Relaxed structures from a DFT study of interstitial O near the interface of amorphous Al2O3 on amorphous InGa3Zn2O8

They can include metastable forms and reference structures, such as a clean host or a free molecule. Learned potentials proposed many of the starting structures, and made any amorphous part.

A periodic cell (Al52Ga30In10O159Zn20, net moment 2 μB), relaxed in r2SCAN:
271
Lattice="11 0 0 0 11 0 0 0 25.3497" pbc="T T T"
Al 0.452 0.802 0.109
Ga 8.267 3.833 0.219
O 7.904 9.38 0.283
O 0.327 9.899 0.327
In 2.487 3.922 0.448
Zn 3.536 0.675 0.674
O 5.582 7.235 0.737
Zn 7.976 0.572 0.756
Ga 9.611 9.094 0.934
Ga 5.528 5.261 0.951
Ga 3.447 7.355 1.008
O 8.942 5.374 1.146
O 5.756 3.235 1.196
O 3.672 5.484 1.165
In 10.959 6.173 1.219
O 1.514 7.691 1.197
O 8.91 2.743 1.63
O 3.014 2.3 1.669
O 3.286 10.104 1.734
Zn 10.855 2.891 1.754
O 0.474 1.044 1.941
Zn 1.459 9.598 1.949
O 6.457 0.415 2.055
O 9.103 10.518 2.21
O 0.771 4.479 2.327
O 9.878 7.753 2.324
Ga 6.032 2.091 2.573
Zn 8.29 6.385 2.731
O 6.008 5.524 2.789
O 3.925 7.829 2.797
O 7.273 7.993 3.091
Ga 10.361 0.35 3.266
Zn 8.632 3.665 3.275
Ga 5.628 7.301 3.323
Ga 2.797 1.994 3.436
In 7.317 10.024 3.377
Ga 3.855 9.866 3.456
O 0.422 9.776 3.65
O 4.643 2.521 3.837
Zn 4.767 4.557 3.862
O 0.969 6.722 3.922
O 7.236 2.44 3.967
Ga 10.694 8.037 3.972
O 2.868 0.341 4.148
Ga 1.275 4.822 4.077
O 10.01 1.856 4.327
O 8.719 5.234 4.285
O 5.454 9.809 4.349
Zn 2.81 7.146 4.352
O 1.762 2.961 4.565
O 3.127 5.218 4.675
O 8.648 10.677 4.924
O 3.004 8.918 5.063
Ga 8.306 1.517 5.221
O 5.21 7.246 5.164
Zn 1.643 10.322 5.168
Ga 5.511 2.45 5.523
O 5.898 4.273 5.594
O 10.008 7.978 5.646
O 0.534 4.702 5.831
Zn 10.692 2.93 5.878
Ga 4.693 8.88 5.965
O 6.67 1.171 6.162
In 7.803 5.006 6.191
Zn 4.801 5.857 6.374
O 8.746 2.889 6.499
In 2.455 3.851 6.513
Zn 10.75 6.32 6.599
O 4.067 2.441 6.711
In 9.096 9.558 6.674
O 0.538 10.294 6.692
O 4.563 10.465 6.99
O 7.061 9.149 7.189
O 0.956 2.459 7.436
Ga 6.34 10.822 7.424
O 9.18 5.744 7.483
O 1.322 7.063 7.487
O 6.306 6.008 7.636
O 3.642 5.101 7.727
Zn 1.494 0.589 7.757
O 4.218 8.061 7.783
Ga 0.837 8.753 7.781
O 8.792 0.245 8.066
Ga 4.439 1.924 8.426
In 8.016 2.237 8.459
O 10.095 8.887 8.489
O 6.116 1.184 8.726
Zn 2.897 6.72 8.677
Ga 3.86 9.795 8.655
In 6.171 7.819 8.768
O 3.139 0.749 8.881
Ga 5.434 4.835 8.92
O 2.023 9.549 8.89
O 7.113 4.007 9.107
Ga 0.359 2.746 9.2
Zn 8.759 5.139 9.246
O 9.636 3.224 9.512
O 4.487 3.303 9.639
O 5.493 9.715 9.616
O 0.234 0.876 9.691
O 1.61 3.971 9.793
Ga 9.577 10.921 9.756
O 4.852 6.304 9.949
Ga 9.495 7.917 9.928
O 7.774 7.321 9.977
Zn 1.901 0.06 10.354
O 10.064 6.239 10.357
Zn 6.297 0.244 10.566
O 8.207 0.993 10.559
O 2.12 6.953 10.602
Ga 3.076 3.362 10.797
O 9.79 9.484 10.994
In 0.765 5.428 11.143
O 2.997 9.825 11.305
O 2.435 1.778 11.504
In 9.124 2.588 11.639
Zn 7.835 6.31 11.726
Ga 4.43 6.376 11.746
Ga 2.198 8.314 11.879
O 5.314 1.047 12.042
O 10.98 3.54 11.967
O 3.515 4.687 12.025
O 8.214 4.465 12.138
O 6.074 6.9 12.406
Zn 3.676 0.191 12.496
O 10.29 1.1 12.827
Ga 1.068 1.585 12.789
Ga 9.848 9.115 12.845
O 3.492 7.483 12.958
O 8.505 7.834 12.96
O 0.636 8.35 12.981
O 0.633 5.662 13.267
Ga 6.176 1.877 13.395
O 1.973 0.094 13.47
Ga 6.745 8.24 13.532
O 8.022 2.131 13.613
O 5.974 3.688 13.657
Al 0.061 4.074 13.68
Zn 4.094 4.149 13.752
Al 7.815 4.095 13.82
O 6.57 10.039 13.755
O 1.296 2.874 14.054
Al 0.716 7.079 14.259
O 9.702 10.032 14.435
Ga 9.447 0.952 14.579
O 9.548 4.053 14.586
O 7.495 5.609 14.78
Al 3.759 7.515 14.789
O 4.211 5.717 15.002
O 5.516 1.365 15.102
O 5.769 7.622 15.082
O 3.413 9.321 15.059
Al 2.05 10.493 15.096
O 2.106 6.821 15.257
O 10.347 7.288 15.313
Al 6.488 10.848 15.291
O 3.307 3.446 15.495
Al 5.881 5.8 15.617
Al 8.789 6.497 15.698
Al 1.479 2.535 15.822
O 8.072 0.393 15.893
O 10.56 1.924 15.886
Al 2.572 5.157 15.872
Al 9.964 8.997 15.946
O 2.327 0.978 16.002
O 0.729 9.645 15.958
Al 4.815 2.709 16.148
O 0.878 4.306 16.097
O 8.273 8.211 16.053
Al 9.861 3.595 16.379
O 5.846 4.135 16.47
O 5.782 9.813 16.505
Al 6.622 8.217 16.733
Al 4.115 9.376 16.708
O 8.148 2.895 16.935
O 9.031 5.206 16.921
O 4.098 7.672 17.017
O 6.718 6.382 17.176
Al 7.365 4.441 17.359
Al 8.028 1.234 17.457
O 4.387 1.958 17.648
O 2.699 5.344 17.618
O 2.954 10.215 17.607
Al 1.197 9.635 17.675
O 1.621 2.55 17.779
Al 2.765 1.044 17.875
O 10.228 9.122 17.967
O 10.382 3.485 18.205
Al 1.236 4.37 18.198
Al 2.934 7.016 18.158
O 6.616 0.627 18.322
O 1.474 8.016 18.266
O 9.445 0.826 18.438
O 0.981 0.218 18.491
Al 10.995 1.824 18.506
O 0.184 5.77 18.523
O 6.938 8.551 18.461
Al 9.545 5.085 18.949
Al 7.316 6.839 18.945
Al 10.831 7.449 18.96
O 7.596 4.801 19.082
O 9.069 6.9 19.111
Al 5.229 1.59 19.197
Al 9.504 10.233 19.242
Al 6.454 10.058 19.385
O 4.774 9.348 19.631
O 3.425 0.952 19.654
O 3.471 6.844 19.812
O 1.906 4.253 20.007
O 6.059 2.891 20.147
O 5.988 6.426 20.06
O 0.529 1.849 20.25
O 8.055 10.145 20.216
Al 1.118 0.141 20.313
Al 6.203 4.682 20.532
O 5.723 0.451 20.583
Al 4.97 7.835 20.642
O 2.257 9.749 20.623
O 10.639 10.162 20.55
O 9.873 4.718 20.67
O 0.308 7.439 20.684
Al 3.986 10.562 20.693
Al 2.992 5.46 20.773
Al 1.362 3.04 21.189
O 4.409 4.577 21.347
O 6.346 8.605 21.536
Al 6.653 1.746 21.57
Al 0.129 5.779 21.569
Al 1.862 8.024 21.568
O 3.677 8.189 21.916
Al 7.668 9.634 21.894
O 8.274 2.458 21.967
O 7.243 4.952 22.027
O 1.898 6.177 21.957
O 1.285 0.116 22.11
Al 8.905 4.235 22.111
O 2.706 2.414 22.232
Al 10.691 9.966 22.341
O 0.504 3.958 22.394
O 4.023 10.924 22.504
Al 4.145 3.4 22.647
O 9.165 8.963 22.623
O 7.069 0.144 22.767
O 5.62 2.475 22.824
O 9.841 5.963 22.817
O 9.991 0.541 22.886
O 0.886 8.729 23.005
Al 2.596 0.804 23.055
Al 6.619 5.818 23.448
O 5.037 6.4 23.421
Al 4.299 7.939 23.518
Al 8.776 1.702 23.563
Al 9.3 7.441 23.559
Al 5.47 10.832 23.578
O 9.355 3.613 23.923
Al 0.112 3.974 24.084
O 7.63 7.147 24.06
O 5.484 9.159 24.156
O 4.041 3.533 24.404
O 2.066 0.577 24.675
Al 5.678 2.619 24.746
O 2.96 8.076 24.657
O 7.464 2.109 24.797
O 6.67 4.67 24.834
Al 1.127 8.397 24.788
O 5.06 0.916 24.889
O 9.679 0.869 24.979
O 0.957 5.23 24.962
O 10.337 7.719 24.981
Al 6.675 8.25 25.122
O 0.645 2.678 25.186

A periodic cell (Al52Ga30In10O159Zn20, charge -2), relaxed in r2SCAN:
271
Lattice="11 0 0 0 11 0 0 0 25.3497" pbc="T T T"
Al 0.373 0.821 0.06
Ga 8.264 3.799 0.16
O 7.875 9.287 0.327
O 0.293 9.888 0.316
In 2.464 3.92 0.437
Zn 3.467 0.711 0.656
O 5.559 7.227 0.761
Zn 8.164 0.822 0.881
Ga 9.589 9.097 0.893
Ga 5.499 5.24 0.96
Ga 3.411 7.34 1.01
O 5.696 3.226 1.214
O 8.917 5.325 1.224
O 3.644 5.476 1.202
In 10.926 6.178 1.202
O 1.496 7.696 1.201
O 2.982 2.323 1.696
O 8.872 2.727 1.65
Zn 10.832 2.9 1.734
O 3.265 10.14 1.748
O 0.453 1.052 1.919
Zn 1.442 9.607 1.906
O 6.516 0.462 2.053
O 9.115 10.511 2.219
O 9.869 7.76 2.324
O 0.705 4.495 2.363
Ga 6.009 2.099 2.587
Zn 8.29 6.425 2.734
O 5.982 5.514 2.804
O 3.896 7.842 2.799
Zn 8.556 3.755 3.219
O 7.255 7.984 3.158
Ga 10.382 0.346 3.253
Ga 5.602 7.297 3.297
In 7.309 10.022 3.327
Ga 2.774 2.002 3.45
Ga 3.832 9.882 3.458
O 0.432 9.776 3.647
O 4.624 2.525 3.86
Zn 4.734 4.559 3.865
O 7.219 2.482 3.989
O 0.966 6.735 3.967
Ga 10.69 8.048 3.962
Ga 1.245 4.835 4.091
O 2.856 0.358 4.178
O 8.7 5.263 4.309
O 5.439 9.832 4.337
O 10.026 1.804 4.362
Zn 2.809 7.157 4.367
O 1.742 2.968 4.586
O 3.106 5.218 4.697
O 8.583 10.669 4.936
O 2.991 8.933 5.08
Ga 8.302 1.524 5.206
O 5.17 7.256 5.155
Zn 1.623 10.328 5.17
Ga 5.516 2.471 5.53
O 5.882 4.295 5.612
O 10.008 7.993 5.643
Zn 10.702 2.916 5.867
O 0.518 4.703 5.852
Ga 4.693 8.899 5.952
O 6.672 1.2 6.185
In 7.798 5.005 6.205
Zn 4.793 5.877 6.384
O 8.754 2.891 6.505
In 2.453 3.865 6.516
Zn 10.734 6.332 6.591
O 4.069 2.458 6.723
In 9.084 9.567 6.668
O 0.513 10.305 6.691
O 4.569 10.47 6.993
O 7.053 9.156 7.2
O 0.965 2.46 7.446
Ga 6.343 10.835 7.426
O 9.171 5.758 7.497
O 1.317 7.066 7.48
O 6.296 6.026 7.646
O 3.635 5.114 7.743
Zn 1.493 0.584 7.758
O 4.209 8.068 7.8
Ga 0.824 8.755 7.766
O 8.788 0.244 8.087
Ga 4.442 1.934 8.433
In 8.025 2.244 8.466
O 10.087 8.87 8.475
O 6.118 1.192 8.737
Zn 2.876 6.727 8.697
Ga 3.86 9.8 8.658
In 6.164 7.831 8.78
O 3.147 0.748 8.874
Ga 5.425 4.846 8.926
O 2.012 9.567 8.864
O 7.109 4.015 9.084
Ga 0.365 2.747 9.204
Zn 8.757 5.144 9.258
O 9.648 3.236 9.531
O 4.481 3.311 9.648
O 5.496 9.728 9.623
O 0.235 0.878 9.692
O 1.601 3.968 9.827
Ga 9.572 10.941 9.78
Ga 9.496 7.922 9.928
O 4.859 6.309 9.971
O 7.772 7.339 9.983
Zn 1.91 0.057 10.348
O 10.051 6.243 10.376
Zn 6.308 0.258 10.571
O 8.215 1.023 10.574
O 2.085 6.94 10.599
Ga 3.074 3.357 10.82
O 9.795 9.491 10.991
In 0.732 5.407 11.194
O 3.013 9.804 11.273
O 2.443 1.746 11.48
In 9.171 2.608 11.679
Zn 7.857 6.325 11.737
Ga 4.461 6.37 11.775
Ga 2.209 8.299 11.87
O 3.549 4.678 12.038
O 5.325 1.039 12.055
O 10.99 3.561 12.075
O 8.195 4.471 12.121
O 6.099 6.916 12.42
Zn 3.699 0.153 12.496
O 10.306 1.041 12.802
Ga 1.082 1.526 12.778
Ga 9.869 9.133 12.853
O 3.51 7.492 12.958
O 8.525 7.851 12.959
O 0.646 8.354 12.967
O 0.692 5.675 13.285
Ga 6.203 1.862 13.409
O 2.008 0.04 13.467
O 8.05 2.123 13.604
Ga 6.773 8.246 13.566
O 6 3.674 13.658
Zn 4.122 4.13 13.765
Al 7.833 4.109 13.816
O 6.593 10.048 13.77
Al 0.188 4.09 13.862
O 1.415 2.797 13.997
Al 0.746 7.101 14.263
O 9.719 10.029 14.452
Ga 9.462 0.944 14.582
O 9.543 4.062 14.578
O 7.501 5.623 14.775
Al 3.795 7.534 14.81
O 4.229 5.723 14.989
O 5.533 1.364 15.112
O 5.793 7.626 15.098
O 3.491 9.335 15.074
Al 2.112 10.485 15.118
O 2.138 6.861 15.258
O 10.369 7.286 15.305
Al 6.505 10.845 15.318
O 3.339 3.456 15.501
Al 5.894 5.815 15.634
Al 8.813 6.491 15.69
O 10.585 1.95 15.828
Al 1.54 2.544 15.78
O 0.878 4.338 15.78
Al 2.57 5.173 15.834
O 8.084 0.412 15.893
O 0.779 9.636 15.943
O 2.361 0.988 15.994
O 8.298 8.2 16.049
Al 10.004 8.993 15.965
Al 4.837 2.711 16.166
Al 9.827 3.579 16.368
O 5.86 4.146 16.473
O 5.828 9.795 16.527
Al 6.678 8.221 16.787
Al 4.167 9.359 16.758
O 8.149 2.901 16.942
O 9.037 5.205 16.915
O 4.103 7.644 17.005
O 6.728 6.381 17.198
Al 7.373 4.456 17.375
Al 8.016 1.236 17.48
O 2.65 5.323 17.584
O 2.971 10.217 17.574
O 4.39 1.971 17.654
O 1.642 2.613 17.714
Al 1.228 9.64 17.682
Al 2.775 1.044 17.881
O 10.24 9.128 17.892
Al 2.932 6.996 18.147
O 10.418 3.49 18.162
O 1.473 7.993 18.212
O 6.615 0.658 18.337
Al 1.282 4.356 18.332
O 9.499 0.841 18.355
O 1.026 0.244 18.462
Al 0.033 1.817 18.472
O 0.205 5.746 18.52
O 6.977 8.531 18.512
Al 9.569 5.072 18.972
Al 7.357 6.834 18.994
Al 10.863 7.44 18.957
O 7.609 4.815 19.096
O 9.112 6.888 19.106
Al 5.25 1.558 19.199
Al 9.555 10.258 19.176
O 3.431 0.96 19.635
O 4.753 9.349 19.559
Al 6.484 9.959 19.624
O 3.514 6.803 19.775
O 1.929 4.251 20.064
O 6.044 6.454 20.144
O 0.56 1.856 20.189
O 6.051 2.905 20.156
O 8.144 10.294 20.154
Al 1.132 0.098 20.377
O 10.723 10.017 20.42
O 5.694 0.464 20.616
Al 6.207 4.681 20.577
Al 5.032 7.894 20.62
O 2.273 9.716 20.566
O 9.892 4.676 20.684
O 0.378 7.383 20.65
Al 3.912 10.521 20.655
Al 3.023 5.488 20.816
Al 1.352 2.992 21.221
O 6.465 8.896 21.313
O 4.42 4.581 21.381
Al 1.895 8.107 21.502
Al 6.605 1.778 21.589
Al 0.18 5.768 21.575
O 3.752 8.18 21.885
Al 7.937 9.864 21.911
O 8.245 2.444 22.044
O 7.266 4.936 22.046
O 1.945 6.209 21.991
O 0.984 0.299 22.19
O 2.702 2.382 22.234
Al 8.925 4.179 22.166
Al 10.642 9.93 22.248
O 0.529 3.942 22.417
O 9.209 8.681 22.433
O 9.315 0.041 22.49
O 3.909 10.896 22.501
Al 4.104 3.386 22.665
O 6.943 0.229 22.845
O 5.593 2.517 22.845
O 9.925 5.925 22.819
Al 2.43 0.746 23.016
O 0.924 8.765 22.972
O 5.053 6.396 23.435
Al 8.568 1.288 23.483
Al 6.617 5.766 23.467
Al 9.296 7.358 23.531
Al 4.27 7.909 23.515
Al 5.357 10.814 23.572
O 9.339 3.803 23.98
Al 0.082 4.033 24.092
O 7.63 7.082 24.073
O 5.47 9.123 24.116
O 4.015 3.551 24.421
O 2.014 0.585 24.689
O 2.94 8.055 24.655
Al 1.1 8.397 24.742
O 7.436 2.115 24.795
Al 5.655 2.597 24.751
O 4.999 0.91 24.892
O 9.673 0.898 24.893
O 6.633 4.654 24.868
O 0.974 5.264 24.978
O 10.33 7.695 24.961
Al 6.657 8.208 25.094
O 0.625 2.728 25.203

A periodic cell (Al52Ga30In10O159Zn20, charge -1, net moment 1 μB), relaxed in r2SCAN:
271
Lattice="11 0 0 0 11 0 0 0 25.3497" pbc="T T T"
Al 0.458 0.827 0.111
Ga 8.26 3.863 0.241
O 7.898 9.398 0.292
O 0.322 9.921 0.328
In 2.493 3.939 0.445
Zn 7.973 0.549 0.722
Zn 3.535 0.691 0.669
O 5.593 7.272 0.772
Ga 5.525 5.282 0.943
Ga 9.615 9.107 0.925
Ga 3.448 7.383 0.994
O 5.758 3.247 1.2
O 8.953 5.407 1.153
O 3.673 5.511 1.16
In 10.967 6.199 1.204
O 1.518 7.716 1.186
O 3.023 2.321 1.673
O 8.906 2.783 1.659
Zn 10.849 2.918 1.745
O 3.289 10.125 1.745
O 0.486 1.075 1.949
Zn 1.464 9.61 1.936
O 6.47 0.424 2.057
O 9.111 10.52 2.22
O 0.775 4.502 2.325
O 9.887 7.769 2.322
Ga 6.044 2.099 2.571
Zn 8.304 6.398 2.741
O 6.008 5.529 2.786
O 3.919 7.845 2.795
O 7.284 7.996 3.124
Ga 10.372 0.366 3.256
Zn 8.621 3.681 3.303
Ga 5.629 7.31 3.297
Ga 2.8 2.002 3.432
In 7.325 10.032 3.376
Ga 3.857 9.878 3.462
O 0.432 9.791 3.648
O 4.649 2.526 3.837
Zn 4.773 4.561 3.861
O 0.979 6.737 3.93
O 7.233 2.438 3.989
Ga 10.705 8.053 3.968
Ga 1.278 4.834 4.074
O 2.876 0.356 4.162
O 10.011 1.848 4.345
O 8.711 5.247 4.31
Zn 2.823 7.156 4.354
O 5.459 9.822 4.351
O 1.764 2.969 4.561
O 3.132 5.222 4.677
O 8.634 10.672 4.945
O 5.2 7.25 5.149
O 3.008 8.93 5.071
Ga 8.309 1.511 5.238
Zn 1.645 10.332 5.169
Ga 5.522 2.451 5.52
O 5.896 4.277 5.6
O 10.014 7.98 5.64
O 0.534 4.705 5.828
Zn 10.693 2.936 5.879
Ga 4.705 8.883 5.961
O 6.673 1.177 6.186
In 7.796 5.006 6.216
Zn 4.795 5.869 6.372
O 8.754 2.883 6.518
In 2.461 3.851 6.503
Zn 10.746 6.322 6.593
O 4.071 2.441 6.707
In 9.092 9.547 6.681
O 0.534 10.292 6.69
O 4.573 10.461 6.993
O 7.056 9.14 7.191
O 0.96 2.461 7.436
Ga 6.347 10.818 7.44
O 9.186 5.741 7.496
O 1.333 7.055 7.469
O 6.299 6.013 7.636
O 3.642 5.1 7.728
Zn 1.487 0.585 7.754
O 4.218 8.054 7.787
Ga 0.84 8.743 7.768
O 8.782 0.228 8.089
Ga 4.436 1.918 8.421
In 8.018 2.231 8.481
O 10.1 8.851 8.473
O 6.112 1.183 8.739
Zn 2.883 6.711 8.694
Ga 3.861 9.787 8.652
In 6.167 7.816 8.777
O 3.138 0.737 8.865
Ga 5.421 4.831 8.916
O 2.023 9.535 8.883
O 7.108 4.009 9.082
Ga 0.361 2.738 9.2
Zn 8.759 5.134 9.259
O 9.645 3.225 9.533
O 4.477 3.296 9.636
O 5.498 9.717 9.613
O 0.234 0.866 9.683
O 1.599 3.957 9.82
Ga 9.568 10.932 9.784
Ga 9.501 7.907 9.926
O 4.848 6.296 9.956
O 7.776 7.32 9.975
Zn 1.907 0.038 10.343
O 10.054 6.229 10.381
Zn 6.294 0.249 10.576
O 8.206 1.013 10.571
O 2.092 6.923 10.604
Ga 3.072 3.34 10.809
O 9.789 9.478 10.989
In 0.736 5.391 11.192
O 3.006 9.795 11.289
O 2.436 1.735 11.477
In 9.159 2.598 11.675
Zn 7.85 6.308 11.73
Ga 4.443 6.355 11.76
Ga 2.199 8.288 11.872
O 3.537 4.661 12.03
O 5.307 1.031 12.056
O 10.993 3.535 12.068
O 8.189 4.455 12.122
O 6.085 6.898 12.404
Zn 3.674 0.154 12.503
O 10.287 1.034 12.797
Ga 1.061 1.531 12.761
Ga 9.858 9.117 12.849
O 3.499 7.471 12.955
O 8.513 7.835 12.957
O 0.636 8.34 12.974
O 0.671 5.657 13.286
Ga 6.185 1.858 13.405
O 1.972 0.039 13.464
Ga 6.753 8.232 13.54
O 8.031 2.107 13.607
O 5.986 3.669 13.662
Zn 4.103 4.115 13.759
Al 7.824 4.092 13.814
O 6.575 10.031 13.76
Al 0.171 4.071 13.852
O 1.392 2.78 14.008
Al 0.725 7.082 14.265
O 9.713 10.016 14.447
Ga 9.45 0.931 14.57
O 9.533 4.034 14.573
O 7.494 5.606 14.773
Al 3.769 7.51 14.796
O 4.212 5.704 14.988
O 5.52 1.354 15.113
O 5.777 7.611 15.083
O 3.436 9.313 15.065
Al 2.061 10.473 15.108
O 2.118 6.836 15.258
O 10.357 7.278 15.319
Al 6.488 10.834 15.301
O 3.32 3.436 15.503
Al 5.881 5.791 15.618
Al 8.796 6.485 15.693
O 10.566 1.918 15.846
Al 1.518 2.519 15.787
O 0.851 4.312 15.801
Al 2.551 5.149 15.834
O 8.073 0.381 15.891
O 2.343 0.961 16.004
O 8.285 8.199 16.049
Al 9.984 8.988 15.967
O 0.741 9.638 15.978
Al 4.818 2.696 16.166
Al 9.833 3.567 16.36
O 5.845 4.128 16.473
O 5.79 9.791 16.51
Al 6.643 8.208 16.741
Al 4.125 9.349 16.726
O 8.142 2.88 16.929
O 9.031 5.188 16.91
O 4.094 7.636 17.001
O 6.723 6.372 17.175
Al 7.365 4.431 17.361
Al 8.021 1.22 17.459
O 2.639 5.305 17.582
O 2.964 10.199 17.603
O 4.378 1.95 17.662
O 1.625 2.592 17.722
Al 1.217 9.627 17.711
Al 2.753 1.028 17.882
O 10.23 9.121 17.976
Al 2.918 6.979 18.133
O 10.398 3.476 18.167
O 1.455 7.966 18.199
O 6.608 0.625 18.318
Al 1.273 4.34 18.334
O 9.449 0.822 18.42
O 0.999 0.235 18.48
Al 0.004 1.806 18.492
O 0.197 5.734 18.541
O 6.964 8.546 18.463
Al 9.547 5.065 18.941
Al 7.326 6.832 18.943
Al 10.833 7.433 18.937
O 7.606 4.777 19.082
O 9.078 6.876 19.072
Al 5.205 1.572 19.219
Al 9.512 10.241 19.254
Al 6.454 10.059 19.401
O 4.794 9.331 19.59
O 3.402 0.94 19.655
O 3.489 6.803 19.77
O 5.998 6.412 20.047
O 1.943 4.237 20.058
O 0.554 1.876 20.201
O 6.032 2.888 20.162
O 8.057 10.17 20.217
Al 1.155 0.126 20.373
Al 6.197 4.675 20.546
O 2.236 9.683 20.505
O 5.701 0.437 20.576
Al 4.991 7.833 20.609
O 10.636 10.191 20.556
O 9.874 4.725 20.668
O 0.285 7.45 20.656
Al 3.894 10.478 20.655
Al 3.001 5.488 20.814
Al 1.363 3.003 21.23
O 4.422 4.608 21.386
Al 1.847 8.127 21.489
O 6.374 8.592 21.507
Al 6.635 1.721 21.585
Al 0.128 5.813 21.561
O 1.885 6.234 21.945
O 3.697 8.186 21.873
Al 7.674 9.653 21.899
O 8.243 2.497 21.984
O 7.24 4.981 22.033
Al 8.899 4.26 22.11
O 1.141 0.31 22.164
O 2.726 2.437 22.259
O 0.502 3.97 22.398
Al 10.701 10.079 22.354
O 3.955 10.904 22.485
O 9.176 8.973 22.607
O 6.989 0.14 22.745
Al 4.152 3.408 22.665
O 5.618 2.478 22.84
O 9.839 5.977 22.812
O 9.744 0.5 22.895
Al 2.52 0.796 23.036
O 0.897 8.798 22.984
Al 6.621 5.846 23.454
O 5.034 6.419 23.471
Al 9.303 7.47 23.538
Al 4.284 7.954 23.489
Al 5.406 10.835 23.545
Al 8.763 1.775 23.594
O 9.352 3.643 23.941
Al 0.113 3.999 24.083
O 7.634 7.175 24.061
O 5.467 9.166 24.143
O 4.06 3.559 24.424
O 2.957 8.099 24.643
O 2.075 0.591 24.698
O 7.455 2.138 24.819
Al 5.67 2.608 24.754
Al 1.127 8.434 24.753
O 5.059 0.909 24.889
O 6.684 4.712 24.853
O 9.691 0.926 25.005
O 0.966 5.253 24.957
O 10.343 7.741 24.967
Al 6.664 8.274 25.111
O 0.654 2.709 25.193
